Relaxed surfaces of ScS (P63/mmc)

Miller indices refer to the conventional cell with roughly a = 3.7 Å, c = 18.4 Å. A slab's termination, or an adsorbate's site, needn't be the most stable one. Unless it was free, the lattice is the bulk crystal's, which may come from another functional.

A (10-10) slab (24 S and 24 Sc atoms), relaxed in r2SCAN:
48
Lattice="3.6504 0 0 0 18.4579 0 0 0 30.7067" pbc="T T F"
S 0 13.843 7.689
Sc 1.825 12.317 8.765
Sc 1.825 15.369 8.765
S 0 10.646 9.469
S 0 17.04 9.469
Sc 1.825 9.367 10.77
S 1.825 13.843 10.779
Sc 1.825 18.32 10.77
S 0 1.588 11.512
S 0 7.641 11.512
Sc 0 12.155 11.704
Sc 0 15.532 11.704
Sc 1.825 2.928 12.751
Sc 1.825 6.301 12.751
S 1.825 10.774 12.799
S 1.825 16.913 12.799
S 0 4.614 13.703
Sc 0 9.247 13.714
Sc 0 18.44 13.714
S 0 13.843 13.815
S 1.825 1.498 14.807
S 1.825 7.731 14.807
Sc 1.825 12.249 14.879
Sc 1.825 15.438 14.879
Sc 0 3.02 15.828
Sc 0 6.209 15.828
S 0 10.727 15.9
S 0 16.96 15.9
S 1.825 4.614 16.892
Sc 1.825 0.018 16.993
Sc 1.825 9.211 16.993
S 1.825 13.843 17.004
S 0 1.545 17.907
S 0 7.684 17.907
Sc 0 12.156 17.956
Sc 0 15.53 17.956
Sc 1.825 2.926 19.003
Sc 1.825 6.303 19.003
S 1.825 10.817 19.195
S 1.825 16.87 19.195
Sc 0 0.138 19.937
S 0 4.614 19.927
Sc 0 9.091 19.937
S 1.825 1.417 21.237
S 1.825 7.811 21.237
Sc 0 3.088 21.942
Sc 0 6.141 21.942
S 1.825 4.614 23.017

A (10-11) slab (24 S and 24 Sc atoms), relaxed in r2SCAN with the first 28 atoms held:
48
Lattice="3.6504 0 0 1.8252 18.7267 0 0 0 30.7271" pbc="T T F"
S 1.825 15.811 11.856
S 1.825 6.359 12.375
S 3.65 12.577 12.371
Sc 3.65 1.537 12.619
Sc 1.825 10.811 13.138
Sc 3.65 4.713 13.163
Sc 3.65 17.126 13.15
Sc 1.825 13.988 13.682
S 1.825 2.947 13.929
S 3.65 9.166 13.925
S 1.825 18.44 14.445
Sc 1.825 7.495 14.708
S 3.65 15.277 14.972
S 3.65 5.825 15.491
S 1.825 12.044 15.487
Sc 1.825 1.003 15.734
Sc 1.825 4.18 16.279
Sc 3.65 10.277 16.254
Sc 1.825 16.592 16.266
Sc 3.65 13.454 16.798
S 3.65 2.414 17.045
S 1.825 8.632 17.041
S 3.65 17.907 17.561
Sc 3.65 6.962 17.824
S 1.825 14.743 18.088
S 1.825 5.291 18.607
S 3.65 11.51 18.603
Sc 3.65 0.469 18.85
Sc 1.825 15.034 7.875
S 3.65 16.555 8.631
S 1.825 12.985 9.273
Sc 1.825 17.55 10.114
Sc 3.65 11.313 10.223
Sc 3.65 14.572 10.475
S 1.825 9.597 10.675
S 1.825 0.372 11.213
Sc 3.65 8.132 11.731
Sc 1.825 9.798 19.198
Sc 3.65 16.183 19.282
Sc 3.65 3.729 19.429
S 1.825 1.931 20.042
S 3.65 8.228 20.265
Sc 1.825 6.399 20.792
S 1.825 17.266 20.77
Sc 1.825 0.085 21.754
S 3.65 4.906 21.86
Sc 1.825 3.117 22.269
S 3.65 1.422 23.067

A (10-12) slab (24 S and 24 Sc atoms), relaxed in r2SCAN:
48
Lattice="3.6504 0 0 0 19.5108 0 0 0 29.8062" pbc="T T F"
Sc 1.825 14.099 7.862
S 0 15.474 8.841
S 1.825 11.881 8.964
Sc 0 10.098 9.658
S 1.825 8.332 9.779
Sc 0 13.256 10.378
Sc 1.825 16.201 10.473
Sc 0 6.732 10.615
S 1.825 4.84 10.775
Sc 0 3.168 11.615
S 0 17.535 11.775
S 1.825 1.405 11.915
S 0 11.023 11.995
S 1.825 14.23 11.97
Sc 1.825 9.144 12.357
S 0 7.446 12.96
Sc 1.825 18.612 13.236
Sc 1.825 5.664 13.354
Sc 0 15.399 13.409
Sc 1.825 12.23 13.501
S 0 3.914 13.962
Sc 1.825 2.133 14.42
S 0 0.253 14.836
S 1.825 16.53 14.83
S 1.825 10.038 14.97
S 0 13.272 14.976
Sc 0 8.158 15.386
S 1.825 6.377 15.845
Sc 0 17.571 16.305
Sc 1.825 14.402 16.398
Sc 0 4.627 16.453
Sc 0 11.189 16.571
S 1.825 2.845 16.846
Sc 0 1.147 17.449
S 0 15.571 17.836
S 1.825 18.779 17.811
S 0 8.886 17.891
S 1.825 12.266 18.031
Sc 1.825 7.122 18.192
S 0 5.451 19.031
Sc 1.825 3.559 19.192
Sc 0 13.601 19.333
Sc 1.825 16.545 19.429
S 0 1.959 20.027
Sc 1.825 0.192 20.148
S 0 17.92 20.842
S 1.825 14.327 20.965
Sc 0 15.702 21.944

A (20-21) slab (42 S and 42 Sc atoms), relaxed in r2SCAN with the first 52 atoms held:
84
Lattice="3.6504 0 0 1.8252 37.0509 0 0 0 30.2491" pbc="T T F"
S 1.825 16.432 11.777
Sc 3.65 30.218 11.9
Sc 3.65 8.656 12.168
Sc 1.825 20.933 12.162
Sc 3.65 33.429 12.175
Sc 1.825 24.144 12.437
S 1.825 0.88 12.56
S 3.65 13.253 12.562
S 1.825 28.645 12.823
Sc 3.65 17.851 12.956
S 1.825 7.057 13.089
S 3.65 22.449 13.35
S 1.825 34.823 13.352
Sc 1.825 11.558 13.475
Sc 3.65 2.273 13.737
Sc 1.825 14.769 13.75
Sc 3.65 27.046 13.743
Sc 3.65 5.484 14.012
S 1.825 19.27 14.135
S 3.65 31.644 14.137
S 3.65 9.985 14.398
Sc 3.65 36.242 14.531
S 1.825 25.448 14.664
S 1.825 3.788 14.925
S 3.65 16.162 14.927
Sc 1.825 29.949 15.05
Sc 1.825 8.386 15.318
Sc 3.65 20.663 15.312
Sc 1.825 33.16 15.325
Sc 3.65 23.875 15.587
S 3.65 0.61 15.71
S 1.825 12.984 15.712
S 3.65 28.376 15.972
Sc 1.825 17.581 16.106
S 3.65 6.787 16.239
S 1.825 22.179 16.499
S 3.65 34.553 16.501
Sc 3.65 11.288 16.624
Sc 1.825 2.003 16.887
Sc 3.65 14.499 16.899
Sc 1.825 26.777 16.893
Sc 1.825 5.214 17.162
S 3.65 19 17.285
S 1.825 31.374 17.287
S 1.825 9.715 17.547
Sc 1.825 35.972 17.681
S 3.65 25.178 17.814
S 3.65 3.519 18.074
S 1.825 15.893 18.076
Sc 3.65 29.679 18.199
Sc 3.65 8.116 18.468
Sc 1.825 20.394 18.462
Sc 1.825 15.324 7.873
S 3.65 32.168 8.036
S 3.65 16.91 8.491
Sc 1.825 30.552 8.973
Sc 1.825 33.601 9.238
S 1.825 13.394 9.441
S 3.65 28.826 9.555
Sc 1.825 18.018 9.887
S 3.65 35.207 10.101
Sc 3.65 11.808 10.528
Sc 3.65 15.087 10.488
Sc 1.825 27.408 10.718
S 3.65 19.653 10.86
S 1.825 10.114 11.085
S 1.825 31.905 11.099
S 3.65 25.641 11.37
Sc 1.825 36.391 11.498
Sc 1.825 23.688 18.763
S 1.825 0.191 19.012
Sc 3.65 17.442 19.149
S 1.825 28.217 19.286
S 3.65 21.948 19.529
S 1.825 6.638 19.566
Sc 3.65 1.807 19.886
Sc 3.65 26.444 19.917
Sc 3.65 4.898 20.152
S 1.825 18.629 20.539
S 1.825 3.262 21.073
S 1.825 25.041 21.103
Sc 3.65 20.246 21.389
Sc 3.65 23.299 21.658
S 1.825 21.681 22.594
